Relaxed surfaces of HgSe (P42/mnm)

Miller indices refer to the conventional cell with roughly a = 7.5 Å, c = 4.3 Å. A slab's termination, or an adsorbate's site, needn't be the most stable one. Unless it was free, the lattice is the bulk crystal's, which may come from another functional.

A (201) slab (16 Hg and 16 Se atoms), relaxed in r2SCAN+rVV10 with the first 12 atoms held:
32
Lattice="7.4726 0 0 0 11.5047 0 0 0 24.7594" pbc="T T F"
Hg 1.379 4.093 10.587
Se 6.131 4.117 10.559
Hg 6.094 9.209 11.331
Se 1.342 9.185 11.359
Hg 2.357 0.003 12.008
Se 5.078 0.027 11.98
Se 2.394 5.096 12.78
Hg 5.115 5.12 12.752
Hg 1.379 7.418 13.428
Se 6.131 7.442 13.4
Se 1.342 1.006 14.2
Hg 6.094 1.03 14.172
Se 2.119 9.706 7.176
Hg 4.274 10.894 7.5
Se 6.012 1.161 7.594
Hg 0.814 0.134 8.23
Se 1.589 5.634 8.389
Hg 6.748 6.47 8.928
Se 5.115 8.361 9.044
Hg 2.474 7.884 9.355
Se 2.272 1.684 9.877
Hg 5.029 1.837 9.997
Hg 2.444 3.285 14.763
Se 5.2 3.439 14.882
Hg 4.999 8.743 15.404
Se 2.358 8.266 15.716
Hg 0.725 10.157 15.832
Se 5.884 10.993 16.371
Hg 6.659 4.989 16.529
Se 1.46 3.962 17.166
Hg 3.199 5.733 17.259
Se 5.354 6.922 17.584
